Relaxed structures: Pnma TiB(001) on Fm-3m Al(100)

4 cells of TiB(001) on 9 of Al(100), with [120] along [011]; the film is strained by −2.1% and −2.2% in the plane and +1.1% along its normal. The learned potential PET-MAD placed the film on the substrate, for up to three pairs of terminations. DFT then relaxed up to 6 Å on each side of the interface, with the rest of the substrate held and the rest of the film rigid, and the same atoms of each slab alone.

The interface (54 Al, 48 B and 48 Ti atoms), relaxed in r2SCAN+rVV10:
150
Lattice="8.4381 0 0 0 8.4381 0 0 0 38.4" pbc="T T F"
Al 1.404 1.403 6.963
Al 4.217 1.403 6.963
Al 7.029 1.403 6.963
Al 1.404 4.216 6.963
Al 4.217 4.216 6.963
Al 7.029 4.216 6.963
Al 1.404 7.028 6.963
Al 4.217 7.028 6.963
Al 7.029 7.028 6.963
Al 2.81 2.811 8.992
Al 5.623 2.811 8.992
Al 8.435 2.811 8.992
Al 2.81 5.624 8.992
Al 5.623 5.624 8.992
Al 8.435 5.624 8.992
Al 2.81 8.436 8.992
Al 5.623 8.436 8.992
Al 8.435 8.436 8.992
Al 1.406 1.406 11.006
Al 4.219 1.406 11.006
Al 7.031 1.406 11.006
Al 1.406 4.219 11.006
Al 4.219 4.219 11.006
Al 7.031 4.219 11.006
Al 1.406 7.032 11.006
Al 4.219 7.032 11.006
Al 7.031 7.032 11.006
Al 8.424 5.637 12.833
Al 0.022 2.778 12.933
Al 2.83 5.586 12.937
Al 2.841 0.01 12.988
Al 2.783 2.83 13.02
Al 5.601 2.767 12.98
Al 5.643 5.612 13.016
Al 8.434 8.416 13.013
Al 5.649 8.391 13.189
Al 1.186 4.397 14.76
Al 7.197 1.541 14.977
Al 4.059 6.809 14.985
Al 3.954 1.61 15.147
Al 5.859 4.079 15.277
Al 7.714 6.265 15.274
Al 1.499 8.11 15.271
Al 1.265 2.164 16.183
Al 3.384 4.287 16.2
Al 6.034 7.982 16.41
Al 7.877 4.017 17.091
Al 1.523 6.107 17.101
Al 5.718 2.061 17.225
Al 3.491 8.265 17.221
Al 1.02 0.176 18.031
Al 5.37 4.523 18.041
Al 3.223 2.318 18.063
Al 7.455 6.524 18.06
B 4.763 0.78 18.913
Ti 0.714 2.696 18.94
B 6.912 2.878 18.897
Ti 2.846 4.828 18.943
B 0.577 4.964 18.868
B 2.667 7.07 18.895
Ti 7.019 0.595 18.961
Ti 4.948 6.961 18.96
Ti 2.838 0.567 20.049
Ti 4.974 2.703 20.051
Ti 7.081 4.809 20.069
Ti 0.734 6.9 20.065
B 0.526 0.787 20.246
B 2.642 2.899 20.233
B 4.755 5.016 20.247
B 6.862 7.118 20.256
B 1.344 2.085 21.098
B 3.456 4.196 21.099
B 5.562 6.31 21.109
B 7.67 8.417 21.109
Ti 5.37 0.171 21.194
Ti 7.482 2.275 21.189
Ti 1.157 4.383 21.185
Ti 3.265 6.497 21.189
Ti 1.174 0.146 22.357
Ti 3.283 2.257 22.354
Ti 5.394 4.367 22.358
Ti 7.504 6.475 22.365
B 5.568 2.083 22.483
B 7.678 4.191 22.481
B 1.349 6.3 22.481
B 3.457 8.411 22.483
B 4.769 0.771 23.379
B 6.881 2.878 23.38
B 0.554 4.987 23.381
B 2.662 7.097 23.38
Ti 7.06 0.588 23.503
Ti 0.736 2.699 23.498
Ti 2.841 4.805 23.498
Ti 4.952 6.919 23.503
Ti 2.842 0.588 24.656
Ti 4.952 2.698 24.656
Ti 7.061 4.807 24.656
Ti 0.733 6.917 24.656
B 0.552 0.771 24.773
B 2.661 2.88 24.773
B 4.771 4.99 24.773
B 6.88 7.099 24.773
B 1.35 2.081 25.676
B 3.459 4.191 25.676
B 5.569 6.3 25.676
B 7.678 8.41 25.676
Ti 5.386 0.153 25.792
Ti 7.495 2.262 25.792
Ti 1.167 4.372 25.792
Ti 3.276 6.481 25.792
Ti 1.156 0.165 26.941
Ti 3.266 2.274 26.941
Ti 5.375 4.384 26.941
Ti 7.485 6.493 26.941
B 5.566 2.084 27.051
B 7.676 4.193 27.051
B 1.347 6.303 27.051
B 3.457 8.412 27.051
B 4.762 0.78 27.948
B 6.871 2.889 27.948
B 0.543 4.999 27.948
B 2.652 7.108 27.948
Ti 7.046 0.605 28.09
Ti 0.717 2.714 28.09
Ti 2.827 4.824 28.09
Ti 4.936 6.933 28.09
Ti 2.833 0.596 29.209
Ti 4.942 2.706 29.209
Ti 7.052 4.815 29.209
Ti 0.723 6.925 29.209
B 0.532 0.79 29.369
B 2.641 2.899 29.369
B 4.751 5.009 29.369
B 6.861 7.118 29.369
B 1.347 2.084 30.215
B 3.457 4.193 30.215
B 5.566 6.303 30.215
B 7.676 8.412 30.215
Ti 5.38 0.162 30.497
Ti 7.489 2.272 30.497
Ti 1.161 4.381 30.497
Ti 3.27 6.491 30.497
B 3.348 0.082 31.385
B 5.457 2.192 31.385
B 7.567 4.301 31.385
B 1.238 6.411 31.385
Ti 1.19 0.129 31.499
Ti 3.3 2.239 31.499
Ti 5.41 4.348 31.499
Ti 7.519 6.458 31.499

The strained slab of Pnma TiB(001) alone (48 B and 48 Ti atoms), relaxed in r2SCAN+rVV10:
96
Lattice="8.4381 0 0 0 8.4381 0 0 0 25.6" pbc="T T F"
Ti 7.06 0.572 6.508
Ti 0.731 2.682 6.508
Ti 2.841 4.791 6.508
Ti 4.95 6.901 6.508
B 4.886 0.636 6.637
B 6.996 2.746 6.637
B 0.667 4.855 6.637
B 2.777 6.965 6.637
Ti 2.835 0.578 7.505
Ti 4.945 2.688 7.505
Ti 7.054 4.797 7.505
Ti 0.726 6.907 7.505
B 0.54 0.763 7.809
B 2.65 2.873 7.809
B 4.759 4.982 7.809
B 6.869 7.092 7.809
B 1.352 2.062 8.653
B 3.461 4.171 8.653
B 5.571 6.28 8.653
B 7.68 8.39 8.653
Ti 5.386 0.136 8.808
Ti 7.496 2.245 8.808
Ti 1.167 4.355 8.808
Ti 3.277 6.465 8.808
Ti 1.186 0.117 9.923
Ti 3.296 2.227 9.923
Ti 5.405 4.336 9.923
Ti 7.515 6.446 9.923
B 5.574 2.058 10.064
B 7.683 4.168 10.064
B 1.355 6.278 10.064
B 3.464 8.387 10.064
B 4.774 0.749 10.971
B 6.883 2.858 10.971
B 0.555 4.968 10.971
B 2.664 7.077 10.971
Ti 7.074 0.558 11.068
Ti 0.745 2.668 11.068
Ti 2.855 4.777 11.068
Ti 4.964 6.887 11.068
Ti 2.845 0.568 12.232
Ti 4.954 2.678 12.232
Ti 7.064 4.787 12.232
Ti 0.735 6.897 12.232
B 0.554 0.751 12.35
B 2.663 2.86 12.35
B 4.773 4.97 12.35
B 6.883 7.079 12.35
B 1.352 2.061 13.253
B 3.462 4.171 13.253
B 5.571 6.28 13.253
B 7.681 8.39 13.253
Ti 5.388 0.133 13.368
Ti 7.498 2.242 13.368
Ti 1.169 4.351 13.368
Ti 3.279 6.461 13.368
Ti 1.159 0.145 14.517
Ti 3.268 2.254 14.517
Ti 5.378 4.364 14.517
Ti 7.487 6.473 14.517
B 5.569 2.064 14.627
B 7.678 4.173 14.627
B 1.35 6.283 14.627
B 3.459 8.392 14.627
B 4.764 0.759 15.524
B 6.874 2.869 15.524
B 0.545 4.979 15.524
B 2.655 7.088 15.524
Ti 7.048 0.585 15.666
Ti 0.719 2.694 15.666
Ti 2.829 4.804 15.666
Ti 4.938 6.913 15.666
Ti 2.835 0.576 16.785
Ti 4.945 2.686 16.785
Ti 7.054 4.795 16.785
Ti 0.726 6.905 16.785
B 0.534 0.77 16.946
B 2.644 2.879 16.946
B 4.753 4.989 16.946
B 6.863 7.098 16.946
B 1.349 2.063 17.791
B 3.459 4.173 17.791
B 5.569 6.282 17.791
B 7.678 8.392 17.791
Ti 5.382 0.142 18.074
Ti 7.492 2.251 18.074
Ti 1.163 4.361 18.074
Ti 3.272 6.471 18.074
B 3.35 0.062 18.961
B 5.46 2.172 18.961
B 7.569 4.281 18.961
B 1.241 6.391 18.961
Ti 1.193 0.109 19.075
Ti 3.302 2.218 19.075
Ti 5.412 4.328 19.075
Ti 7.521 6.438 19.075

The interface (54 Al, 48 B and 48 Ti atoms), relaxed in r2SCAN+rVV10:
150
Lattice="8.4381 0 0 0 8.4381 0 0 0 38.4" pbc="T T F"
Al 1.404 1.403 6.914
Al 4.217 1.403 6.914
Al 7.029 1.403 6.914
Al 1.404 4.216 6.914
Al 4.217 4.216 6.914
Al 7.029 4.216 6.914
Al 1.404 7.028 6.914
Al 4.217 7.028 6.914
Al 7.029 7.028 6.914
Al 2.81 2.811 8.944
Al 5.623 2.811 8.944
Al 8.435 2.811 8.944
Al 2.81 5.624 8.944
Al 5.623 5.624 8.944
Al 8.435 5.624 8.944
Al 2.81 8.436 8.944
Al 5.623 8.436 8.944
Al 8.435 8.436 8.944
Al 1.406 1.406 10.958
Al 4.219 1.406 10.958
Al 7.031 1.406 10.958
Al 1.406 4.219 10.958
Al 4.219 4.219 10.958
Al 7.031 4.219 10.958
Al 1.406 7.032 10.958
Al 4.219 7.032 10.958
Al 7.031 7.032 10.958
Al 0.031 0.002 12.946
Al 5.642 0.019 12.905
Al 0.009 2.803 12.855
Al 2.81 2.781 12.945
Al 2.793 5.609 12.904
Al 5.646 5.604 12.907
Al 2.785 0.027 12.957
Al 5.596 2.837 12.972
Al 8.412 5.655 12.972
Al 4.237 7.014 14.67
Al 7.121 1.463 14.772
Al 1.35 4.131 14.768
Al 6.975 4.276 14.94
Al 4.235 1.415 15.007
Al 4.118 4.179 15.009
Al 1.398 7.016 15.008
Al 7.072 7.133 15.013
Al 1.494 1.319 15.164
Al 5.523 5.725 16.736
Al 8.337 2.918 16.756
Al 5.971 0.738 16.933
Al 2.077 5.275 16.931
Al 3.735 7.517 17.137
Al 3.396 1.595 17.672
Al 1.221 7.85 17.677
Al 5.761 3.289 17.834
Al 7.962 5.492 17.834
Ti 7.899 1.215 18.868
Ti 1.597 3.352 18.87
Ti 3.778 5.404 18.9
Ti 5.848 7.472 18.9
B 1.738 1.075 19.092
B 3.892 3.142 19.1
B 6.048 5.203 19.051
B 8.109 7.359 19.1
B 3.08 1.833 19.933
B 5.223 3.91 19.945
B 7.341 6.027 19.945
B 0.98 8.171 19.934
Ti 5.397 1.597 19.971
Ti 7.531 3.72 19.996
Ti 1.215 5.854 19.973
Ti 3.282 7.969 19.954
Ti 1.157 1.655 21.188
Ti 3.274 3.758 21.182
Ti 5.392 5.858 21.168
Ti 7.493 7.977 21.182
B 7.31 1.823 21.28
B 0.99 3.941 21.28
B 3.101 6.05 21.272
B 5.201 8.15 21.271
B 5.998 1.027 22.161
B 8.11 3.141 22.169
B 1.786 5.253 22.161
B 3.895 7.356 22.155
Ti 3.708 1.204 22.287
Ti 5.822 3.315 22.288
Ti 7.936 5.429 22.288
Ti 1.609 7.543 22.287
Ti 7.929 1.21 23.458
Ti 1.603 3.321 23.458
Ti 3.712 5.43 23.454
Ti 5.821 7.539 23.454
B 1.782 1.032 23.576
B 3.892 3.141 23.576
B 6.002 5.25 23.574
B 8.111 7.36 23.576
B 3.095 1.828 24.468
B 5.205 3.938 24.468
B 7.314 6.047 24.468
B 0.986 8.157 24.468
Ti 5.385 1.646 24.587
Ti 7.495 3.755 24.587
Ti 1.166 5.865 24.587
Ti 3.276 7.974 24.587
Ti 1.167 1.645 25.751
Ti 3.276 3.754 25.751
Ti 5.386 5.864 25.751
Ti 7.495 7.973 25.751
B 7.314 1.827 25.869
B 0.985 3.937 25.869
B 3.095 6.046 25.869
B 5.205 8.156 25.869
B 6.003 1.03 26.76
B 8.112 3.139 26.76
B 1.784 5.249 26.76
B 3.893 7.358 26.76
Ti 3.71 1.212 26.88
Ti 5.82 3.321 26.88
Ti 7.929 5.431 26.88
Ti 1.601 7.54 26.88
Ti 7.922 1.218 28.045
Ti 1.593 3.328 28.045
Ti 3.703 5.437 28.045
Ti 5.812 7.547 28.045
B 1.779 1.034 28.164
B 3.889 3.144 28.164
B 5.998 5.253 28.164
B 8.108 7.363 28.164
Ti 5.375 1.655 29.142
B 3.087 1.837 29.061
Ti 7.484 3.765 29.142
B 5.197 3.946 29.061
Ti 1.156 5.874 29.142
B 7.306 6.056 29.061
Ti 3.265 7.984 29.142
B 0.978 8.165 29.061
Ti 1.157 1.655 30.343
Ti 3.267 3.765 30.343
Ti 5.376 5.875 30.343
Ti 7.486 7.984 30.343
B 7.321 1.819 30.515
B 0.992 3.928 30.515
B 3.102 6.038 30.515
B 5.211 8.147 30.515
B 5.95 1.08 31.21
B 8.059 3.189 31.21
B 1.731 5.299 31.21
B 3.84 7.408 31.21
Ti 3.784 1.137 31.488
Ti 5.893 3.246 31.488
Ti 8.003 5.356 31.488
Ti 1.674 7.465 31.488

The strained slab of Pnma TiB(001) alone (48 B and 48 Ti atoms), relaxed in r2SCAN+rVV10:
96
Lattice="8.4381 0 0 0 8.4381 0 0 0 25.92" pbc="T T F"
Ti 8.012 1.128 6.599
Ti 1.684 3.238 6.6
Ti 3.793 5.347 6.599
Ti 5.903 7.457 6.599
B 1.711 1.101 6.952
B 3.82 3.211 6.952
B 5.93 5.32 6.952
B 8.039 7.43 6.952
B 3.09 1.831 7.666
B 5.199 3.941 7.666
B 7.309 6.05 7.666
B 0.98 8.16 7.666
Ti 5.384 1.647 7.778
Ti 7.493 3.757 7.778
Ti 1.165 5.866 7.778
Ti 3.274 7.976 7.778
Ti 1.164 1.647 9.015
B 7.316 1.824 9.042
Ti 3.274 3.757 9.015
B 0.987 3.934 9.042
Ti 5.383 5.866 9.015
B 3.097 6.043 9.042
Ti 7.493 7.976 9.015
B 5.206 8.153 9.042
B 6.005 1.026 9.94
B 8.114 3.135 9.939
B 1.786 5.245 9.939
B 3.895 7.354 9.939
Ti 3.716 1.205 10.071
Ti 5.826 3.314 10.071
Ti 7.935 5.424 10.071
Ti 1.607 7.534 10.071
Ti 7.931 1.21 11.247
Ti 1.602 3.319 11.247
Ti 3.712 5.428 11.247
Ti 5.821 7.538 11.247
B 1.788 1.024 11.37
B 3.898 3.133 11.37
B 6.007 5.243 11.37
B 8.117 7.353 11.37
B 3.1 1.822 12.261
B 5.21 3.932 12.261
B 7.319 6.042 12.261
B 0.991 8.151 12.261
Ti 5.39 1.64 12.38
Ti 7.5 3.75 12.38
Ti 1.171 5.859 12.38
Ti 3.28 7.969 12.38
Ti 1.171 1.639 13.544
Ti 3.281 3.748 13.544
Ti 5.39 5.858 13.544
Ti 7.5 7.967 13.544
B 7.319 1.821 13.661
B 0.99 3.931 13.661
B 3.1 6.04 13.661
B 5.209 8.15 13.661
B 6.007 1.024 14.552
B 8.117 3.134 14.552
B 1.788 5.243 14.552
B 3.898 7.353 14.552
Ti 3.715 1.206 14.672
Ti 5.824 3.316 14.672
Ti 7.934 5.425 14.672
Ti 1.605 7.535 14.672
Ti 7.926 1.213 15.838
Ti 1.598 3.322 15.838
Ti 3.707 5.432 15.838
Ti 5.817 7.541 15.838
B 1.784 1.029 15.956
B 3.893 3.138 15.956
B 6.003 5.248 15.956
B 8.112 7.357 15.956
Ti 5.38 1.65 16.935
B 3.092 1.831 16.853
Ti 7.489 3.759 16.935
B 5.201 3.94 16.853
Ti 1.161 5.869 16.935
B 7.311 6.05 16.853
Ti 3.27 7.978 16.935
B 0.982 8.159 16.853
Ti 1.162 1.65 18.135
Ti 3.272 3.759 18.135
Ti 5.381 5.869 18.135
Ti 7.49 7.978 18.135
B 7.325 1.813 18.308
B 0.997 3.922 18.308
B 3.106 6.032 18.308
B 5.216 8.141 18.308
B 5.955 1.074 19.003
B 8.064 3.184 19.003
B 1.736 5.293 19.003
B 3.845 7.403 19.003
Ti 3.788 1.131 19.281
Ti 5.898 3.24 19.281
Ti 8.007 5.35 19.281
Ti 1.679 7.46 19.281

The interface (54 Al, 48 B and 48 Ti atoms), relaxed in r2SCAN+rVV10:
150
Lattice="8.4381 0 0 0 8.4381 0 0 0 38.4" pbc="T T F"
Al 1.404 1.403 6.709
Al 4.217 1.403 6.709
Al 7.029 1.403 6.709
Al 1.404 4.216 6.709
Al 4.217 4.216 6.709
Al 7.029 4.216 6.709
Al 1.404 7.028 6.709
Al 4.217 7.028 6.709
Al 7.029 7.028 6.709
Al 2.81 2.811 8.739
Al 5.623 2.811 8.739
Al 8.435 2.811 8.739
Al 2.81 5.624 8.739
Al 5.623 5.624 8.739
Al 8.435 5.624 8.739
Al 2.81 8.436 8.739
Al 5.623 8.436 8.739
Al 8.435 8.436 8.739
Al 1.406 1.406 10.753
Al 4.219 1.406 10.753
Al 7.031 1.406 10.753
Al 1.406 4.219 10.753
Al 4.219 4.219 10.753
Al 7.031 4.219 10.753
Al 1.406 7.032 10.753
Al 4.219 7.032 10.753
Al 7.031 7.032 10.753
Al 2.814 0.002 12.734
Al 5.626 0 12.722
Al 0.002 2.815 12.722
Al 2.796 2.815 12.749
Al 5.628 2.812 12.701
Al 0 5.625 12.735
Al 2.807 5.632 12.705
Al 5.625 5.643 12.749
Al 8.434 0.005 12.754
Al 7.03 1.412 14.605
Al 4.217 4.223 14.635
Al 4.157 1.418 14.692
Al 1.385 4.184 14.681
Al 7.023 4.285 14.693
Al 1.387 7.056 14.658
Al 4.26 7.058 14.68
Al 1.415 1.403 14.794
Al 7.041 7.027 14.795
Al 5.59 2.852 16.439
Al 2.851 5.597 16.412
Al 5.529 0.015 16.627
Al 8.427 2.918 16.628
Al 8.21 0.236 16.766
Al 0.18 5.826 16.856
Al 2.623 8.271 16.856
Al 2.803 3.49 18.125
Al 4.962 5.651 18.125
B 0.844 7.608 18.24
B 2.96 1.322 18.369
B 5.05 3.402 18.375
B 7.13 5.492 18.369
B 2.11 0.015 19.1
Ti 6.56 1.893 19.09
Ti 2.306 6.146 19.094
B -0.001 6.342 19.1
B 4.246 2.104 19.196
Ti 0.173 4.009 19.164
B 6.348 4.207 19.195
Ti 4.443 8.28 19.164
Ti 2.223 1.939 20.341
Ti 6.514 6.229 20.341
Ti 0.123 8.329 20.257
Ti 4.397 4.055 20.386
B 6.284 0.074 20.549
B 8.379 2.169 20.549
B 2.085 4.248 20.49
B 4.205 6.368 20.49
B 2.887 5.566 21.32
B 7.086 1.367 21.371
B 0.772 3.465 21.361
Ti 0.586 5.765 21.442
B 4.988 7.681 21.36
Ti 2.688 7.867 21.442
Ti 4.798 1.537 21.489
Ti 6.916 3.655 21.489
Ti 0.588 1.532 22.649
Ti 2.7 3.644 22.645
Ti 4.809 5.753 22.645
Ti 6.921 7.865 22.649
B 0.769 7.684 22.745
B 2.874 1.352 22.754
B 4.989 3.464 22.764
B 7.101 5.579 22.754
B 2.082 0.037 23.643
B 8.416 6.371 23.643
B 4.189 2.151 23.659
B 6.302 4.264 23.659
Ti 6.48 1.973 23.772
Ti 0.157 4.084 23.765
Ti 2.265 6.188 23.756
Ti 4.369 8.296 23.765
Ti 2.263 1.971 24.928
Ti 4.372 4.081 24.928
Ti 6.482 6.19 24.928
Ti 0.153 8.3 24.928
B 6.301 0.044 25.046
B 8.41 2.154 25.046
B 2.082 4.263 25.046
B 4.191 6.373 25.046
B 7.099 1.355 25.948
B 0.77 3.464 25.948
B 2.88 5.574 25.948
B 4.989 7.683 25.948
Ti 4.806 1.536 26.064
Ti 6.916 3.645 26.064
Ti 0.587 5.755 26.064
Ti 2.697 7.864 26.064
Ti 0.574 1.55 27.218
Ti 2.683 3.659 27.218
Ti 4.793 5.769 27.218
Ti 6.903 7.878 27.218
B 2.873 1.361 27.314
B 4.983 3.471 27.314
B 7.092 5.58 27.314
B 0.764 7.69 27.314
B 2.074 0.052 28.205
B 4.183 2.162 28.205
B 6.293 4.271 28.205
B 8.402 6.381 28.205
Ti 6.463 1.989 28.38
Ti 0.135 4.099 28.38
Ti 2.244 6.208 28.38
Ti 4.354 8.318 28.38
Ti 2.269 1.965 29.504
Ti 4.378 4.074 29.504
Ti 6.488 6.184 29.504
Ti 0.16 8.293 29.504
B 6.278 0.064 29.619
B 8.388 2.174 29.619
B 2.059 4.283 29.619
B 4.169 6.393 29.619
B 7.107 1.345 30.546
B 0.778 3.454 30.546
B 2.888 5.564 30.546
B 4.997 7.673 30.546
Ti 4.801 1.541 30.669
Ti 6.91 3.651 30.669
Ti 0.582 5.76 30.669
Ti 2.691 7.87 30.669
Ti 0.62 1.5 31.679
Ti 2.729 3.61 31.679
Ti 4.839 5.719 31.679
Ti 6.949 7.829 31.679

The strained slab of Pnma TiB(001) alone (48 B and 48 Ti atoms), relaxed in r2SCAN+rVV10:
96
Lattice="8.4381 0 0 0 8.4381 0 0 0 26.88" pbc="T T F"
B 3.053 1.183 6.885
B 5.163 3.293 6.885
B 7.272 5.402 6.885
B 0.944 7.512 6.885
B 4.271 2.076 7.34
B 6.38 4.185 7.34
B 0.051 6.295 7.34
B 2.161 8.404 7.34
Ti 6.622 1.833 7.561
Ti 0.294 3.943 7.561
Ti 2.403 6.053 7.561
Ti 4.513 8.162 7.561
Ti 2.199 2.038 8.689
Ti 4.309 4.147 8.689
Ti 6.418 6.257 8.689
Ti 0.09 8.366 8.689
B 6.278 0.068 8.937
B 8.388 2.178 8.937
B 2.059 4.287 8.937
B 4.169 6.397 8.937
B 7.07 1.386 9.766
Ti 4.768 1.579 9.78
B 0.741 3.495 9.766
Ti 6.877 3.688 9.78
B 2.851 5.605 9.766
Ti 0.548 5.798 9.78
B 4.96 7.715 9.766
Ti 2.658 7.907 9.78
Ti 0.584 1.544 11.027
Ti 2.693 3.653 11.027
Ti 4.803 5.763 11.027
Ti 6.912 7.872 11.027
B 2.868 1.369 11.095
B 4.978 3.478 11.095
B 7.087 5.588 11.095
B 0.759 7.697 11.095
B 2.075 0.052 11.991
B 4.185 2.161 11.991
B 6.294 4.271 11.991
B 8.404 6.38 11.991
Ti 6.468 1.988 12.123
Ti 0.14 4.097 12.123
Ti 2.249 6.207 12.123
Ti 4.359 8.316 12.123
Ti 2.252 1.985 13.282
Ti 4.362 4.094 13.282
Ti 6.471 6.204 13.282
Ti 0.143 8.313 13.282
B 6.29 0.058 13.4
B 8.4 2.167 13.4
B 2.071 4.277 13.4
B 4.181 6.386 13.4
B 7.088 1.368 14.302
B 0.76 3.478 14.302
B 2.869 5.587 14.302
B 4.979 7.697 14.302
Ti 4.796 1.549 14.418
Ti 6.905 3.658 14.418
Ti 0.577 5.768 14.418
Ti 2.686 7.877 14.418
Ti 0.563 1.563 15.572
Ti 2.673 3.673 15.572
Ti 4.782 5.782 15.572
Ti 6.892 7.892 15.572
B 2.863 1.375 15.668
B 4.972 3.484 15.668
B 7.082 5.594 15.668
B 0.753 7.703 15.668
B 2.063 0.066 16.559
B 4.173 2.175 16.559
B 6.282 4.285 16.559
B 8.392 6.394 16.559
Ti 6.452 2.003 16.734
Ti 0.124 4.112 16.734
Ti 2.233 6.222 16.734
Ti 4.343 8.331 16.734
Ti 2.258 1.978 17.858
Ti 4.368 4.088 17.858
Ti 6.477 6.197 17.858
Ti 0.149 8.306 17.858
B 6.268 0.077 17.973
B 8.377 2.187 17.973
B 2.049 4.296 17.973
B 4.158 6.406 17.973
B 7.096 1.358 18.9
B 0.767 3.468 18.9
B 2.877 5.577 18.9
B 4.987 7.687 18.9
Ti 4.79 1.554 19.023
Ti 6.9 3.664 19.023
Ti 0.571 5.773 19.023
Ti 2.68 7.883 19.023
Ti 0.609 1.514 20.033
Ti 2.719 3.623 20.033
Ti 4.828 5.733 20.033
Ti 6.938 7.842 20.033
